Computed properties of La3InTe6 (R3m)

This crystal was built from Bi3InTe6 (R3m; itself a constructed crystal) by replacing Bi by La.

How was it computed?
r2SCAN+D3(BJ): meta-GGA DFT (VASP), gave the structure
HSE06+D3(BJ): hybrid DFT (VASP), at the r2SCAN+D3(BJ) geometry

Computing times, on virtual CPUs of a shared AMD EPYC server
Method | k-points | One run
r2SCAN+D3(BJ) (VASP) | 6×6×6 | 3.4 min on 4 CPUs
r2SCAN+rVV10 (VASP) | 6×6×6 | 36 min on 2 CPUs
r2SCAN-L (VASP) | 6×6×6 | 25 min on 2 CPUs
HSE06+D3(BJ) (VASP) | 4×4×4 | 30 min on 16 CPUs
One run is the wall time to compute the 10-atom cell from scratch, at fixed geometry with those k-points, plus any analysis of its bands, orbitals and charges, which differs between methods.

A machine-learned potential finds that this structure, once disturbed, distorts and gains at least 17 meV per atom. Spin-orbit coupling is left out of the properties listed below, though the crystal holds Te.

Where are the atoms?
data_La3InTe6
_symmetry_space_group_name_H-M 'R3m'
_symmetry_Int_Tables_number 160
_cell_length_a 4.543
_cell_length_b 4.543
_cell_length_c 63.003
_cell_angle_alpha 90
_cell_angle_beta 90
_cell_angle_gamma 120
loop_
_atom_site_label
_atom_site_fract_x
_atom_site_fract_y
_atom_site_fract_z
In1 0 0 0.6007
Te1 0 0 0.196
Te2 0 0 0.2986
Te3 0 0 0.4106
Te4 0 0 0.6914
Te5 0 0 0.8034
Te6 0 0 0.913
La1 0 0 0.9985
La2 0 0 0.103
La3 0 0 0.503

What does the calculation predict?
Property | Method and value
Band gap (eV) | r2SCAN+D3(BJ) gives 0.72, HSE06+D3(BJ) gives 0.97
Formation energy (eV/atom) | r2SCAN+D3(BJ) gives −1.366
Volume per atom (Å³) | r2SCAN+D3(BJ) gives 37.53
Harmonic-mean electron mass (m_e) | r2SCAN+D3(BJ) gives 0.491

In r2SCAN+D3(BJ) the gap is indirect; the valence edge is mainly Te p. The machine-learned potential PET-OMAD-S+D3(BJ) disagrees on the volume per atom, giving 33.03 Å³. Rev-vdW-DF2 in the program VASP disagrees on the band gap, giving 0.42 eV.

What is known of its stability?
At 0 K, the machine-learned potential PET-OMAD-S+D3(BJ) finds it unstable against strain.